Relaxed surfaces of TaW2B6 (R-3m)

Miller indices refer to the conventional cell with roughly a = 3.0 Å, c = 30.8 Å. A slab's termination, or an adsorbate's site, needn't be the most stable one. Unless it was free, the lattice is the bulk crystal's, which may come from another functional.

A (10-17) slab (30 B, 5 Ta and 10 W atoms), relaxed in r2SCAN:
45
Lattice="3.0379 0 0 -1.5189 11.9844 0 0 0 25.2507" pbc="T T F"
B 1.519 4.149 7.447
W 0 2.459 7.709
B 1.519 0.74 7.783
B 0 4.758 7.879
B 0 8.402 7.932
Ta 1.519 6.557 8.138
B 1.519 9.009 8.176
B 0 0.401 8.537
W 0 10.635 8.789
B 0 5.569 9.651
W 1.519 3.801 9.803
B 0 1.999 9.862
Ta 0 7.91 10.348
B 1.519 9.777 10.262
B 1.519 6.036 10.424
B 1.519 1.878 10.934
W 0 0.066 11.018
B 0 10.245 10.994
B 1.519 6.964 11.945
W 0 5.151 12.015
B 1.519 3.339 12.079
B 0 11.172 12.547
Ta 1.519 9.289 12.625
B 0 7.407 12.704
W 1.519 1.443 13.236
B 0 3.254 13.172
B 1.519 11.614 13.306
W 1.519 6.528 14.233
B 0 4.716 14.317
B 0 8.334 14.256
B 0 0.558 14.827
Ta 0 10.668 14.903
B 1.519 8.801 14.988
W 0 2.793 15.448
B 1.519 4.594 15.389
B 1.519 1.025 15.6
W 0 7.944 16.462
B 1.519 6.193 16.714
Ta 0 0.037 17.112
B 1.519 9.569 17.075
B 0 10.177 17.319
B 1.519 1.836 17.372
W 1.519 4.135 17.542
B 0 5.853 17.468
B 0 2.445 17.804

A (0001) slab (12 B, 2 Ta and 4 W atoms), relaxed in r2SCAN with the first 9 atoms held:
18
Lattice="3.0379 0 0 -1.5189 2.6309 0 0 0 33.826" pbc="T T F"
W 1.519 0.877 12.83
B 0 0 14.424
B 0 1.754 14.387
Ta 1.519 0.877 16.083
B 0 1.754 17.743
B 0 0 17.779
W 1.519 0.877 19.336
B 0 0 20.907
B 1.519 0.877 21.552
B 0 0 7.445
B 1.519 0.877 7.457
W 0 1.754 9.04
B 1.519 0.877 10.617
B 0 1.754 11.233
W 0 0 23.122
B 1.519 0.877 24.699
B 0 1.754 24.728
Ta 0 0 26.253

A (1 0 -1 10) slab (36 B, 6 Ta and 12 W atoms), relaxed in r2SCAN with the first 23 atoms held:
54
Lattice="3.0379 0 0 0 13.5221 0 0 0 27.4331" pbc="T T F"
B 0 4.297 11.455
W 1.519 10.88 11.607
Ta 0 6.697 11.714
W 1.519 2.515 11.821
B 0 9.098 11.973
B 1.519 4.837 12.146
B 0 0.75 12.172
B 1.519 0.828 13.258
B 0 10.263 13.284
B 1.519 6.003 13.458
W 0 12.586 13.609
Ta 1.519 8.403 13.717
W 0 4.221 13.824
B 1.519 10.804 13.975
B 0 6.544 14.149
B 1.519 2.457 14.175
B 0 2.534 15.261
B 1.519 11.969 15.287
B 0 7.709 15.46
W 1.519 0.77 15.612
Ta 0 10.11 15.719
W 1.519 5.927 15.826
B 0 12.51 15.978
B 0 0.755 7.463
B 1.519 1.419 7.62
Ta 0 3.111 7.823
W 1.519 12.663 7.997
B 0 10.986 8.353
B 0 6.784 9.226
B 1.519 10.782 9.156
B 1.519 2.555 9.43
B 1.519 7.403 9.378
Ta 1.519 5.011 9.699
W 0 9.109 9.721
W 0 0.833 9.856
B 0 3.147 10.126
B 1.519 12.597 10.194
B 1.519 8.511 11.304
B 0 12.643 11.262
B 1.519 8.289 16.126
B 0 4.145 16.181
B 1.519 4.215 17.235
B 0 0.099 17.422
W 0 2.43 17.56
Ta 1.519 11.775 17.648
W 0 7.681 17.716
B 1.519 0.655 18.105
B 1.519 9.386 18.058
B 1.519 5.985 18.225
B 0 10.03 18.185
B 0 5.842 19.081
B 1.519 1.878 19.34
W 1.519 4.142 19.446
B 0 2.569 19.833

A (01-15) slab (30 B, 5 Ta and 10 W atoms), relaxed in r2SCAN:
45
Lattice="3.0379 0 0 1.5189 11.1878 0 0 0 26.8726" pbc="T T F"
B 1.52 1.226 7.587
W 3.039 2.893 7.751
B 3.039 0.638 7.96
B 3.038 4.937 8.587
Ta 3.039 10.182 8.63
B 1.52 8.361 8.7
B 1.52 4.162 8.811
B 3.039 7.885 9.276
W 1.52 6.21 9.775
W 1.519 1.94 9.904
B 3.038 0.191 10.032
B 1.519 3.985 10.788
B 3.038 11.002 10.823
Ta 1.519 9.142 11.007
B 3.038 7.315 11.141
B 3.038 3.066 11.296
B 1.519 6.915 11.95
W 3.038 5.117 12.163
W 3.038 0.908 12.306
B 3.038 10.332 12.483
B 3.038 2.966 13.161
B 1.519 9.956 13.282
Ta 3.038 8.094 13.436
B 1.519 6.233 13.59
B 1.519 2.035 13.712
B 3.038 5.857 14.39
W 1.519 4.093 14.566
W 3.037 11.072 14.709
B 1.519 9.274 14.922
B 1.519 1.935 15.577
B 3.037 8.874 15.731
Ta 1.518 7.047 15.865
B 3.037 5.187 16.05
B 3.037 1.016 16.084
B 1.518 4.81 16.84
W 3.037 3.061 16.968
W 1.518 9.979 17.097
B 3.037 8.304 17.597
B 3.037 0.839 18.062
Ta 3.037 6.007 18.243
B 1.518 7.828 18.172
B 1.518 0.064 18.286
B 1.518 4.363 18.913
W 1.518 2.108 19.122
B 3.037 3.776 19.285
